Relaxed point defects in Cu3PSe4 (Pmn21)

Each is one defect in a periodic cell, named by the atoms that it adds and removes. Nearby atoms may have rearranged, and its site needn't be the most stable one. Unless it was free, the lattice is the bulk crystal's, which may come from another functional.

One Cu vacancy (Cu23P8Se32), relaxed in r2SCAN:
63
Lattice="7.6747 6.6686 -6.3768 7.6747 -6.6686 -6.3768 -7.6747 -6.6686 -6.3768" pbc="T T T"
Cu 5.848 -4.54 -15.986
Se 7.799 -5.692 -15.245
Se 3.855 -5.473 -15.054
Cu 7.691 -5.641 -12.854
Cu 9.61 -2.179 -12.889
Cu 1.931 -8.915 -12.816
P 3.847 -5.526 -12.772
Cu 1.933 -2.152 -12.819
Cu 5.721 -2.159 -12.836
Cu 0.069 -12.289 -12.749
Se 3.814 -7.649 -11.978
Se 1.982 -4.426 -12.024
Se 5.716 -4.435 -12.028
Se 9.666 -4.438 -12.025
Se 3.833 -0.962 -11.98
Se 11.494 -0.979 -11.991
Se 2.039 -11.132 -11.923
Se 0.017 -7.85 -11.857
Se -0.021 -1.186 -11.854
Se 7.68 -1.196 -11.872
Cu -1.898 -4.502 -9.65
Cu 9.568 -4.507 -9.654
P 0.033 -7.818 -9.565
Cu 3.771 -7.734 -9.558
Cu 1.9 -4.489 -9.639
Cu 5.78 -4.494 -9.642
P -0.022 -1.118 -9.564
P 7.666 -1.148 -9.591
Cu 11.503 -1.026 -9.587
Cu 3.842 -0.924 -9.569
Cu 5.693 2.089 -9.627
Cu 9.572 2.164 -9.635
Se 1.805 -8.988 -8.881
Se -1.855 -8.912 -8.84
Se -0.002 -5.676 -8.798
Se 7.675 -5.69 -8.782
Se -1.88 -2.246 -8.822
Se 1.859 -2.22 -8.842
Se 5.787 -2.218 -8.834
Se 9.525 -2.245 -8.826
Se 7.657 0.982 -8.806
Se -3.84 -5.488 -8.697
Se 3.84 -5.494 -8.678
Se 3.683 1.29 -8.657
Cu 1.938 -2.16 -6.462
Cu 5.722 4.504 -6.467
Cu -0.007 -5.641 -6.399
P -3.869 -5.498 -6.414
P 3.848 -5.517 -6.398
Cu -1.954 -2.164 -6.439
Cu 5.752 -2.17 -6.446
Cu 7.675 1.027 -6.401
P 3.855 1.145 -6.442
Se -1.981 -4.437 -5.638
Se 1.977 -4.428 -5.642
Se 5.717 -4.439 -5.632
Se 3.844 -0.98 -5.62
Se 5.707 2.242 -5.65
Se -0.004 -1.171 -5.494
P -0.018 -1.149 -3.211
Cu 3.846 -1.038 -3.22
Se -1.88 -2.262 -2.472
Se 1.855 -2.233 -2.452
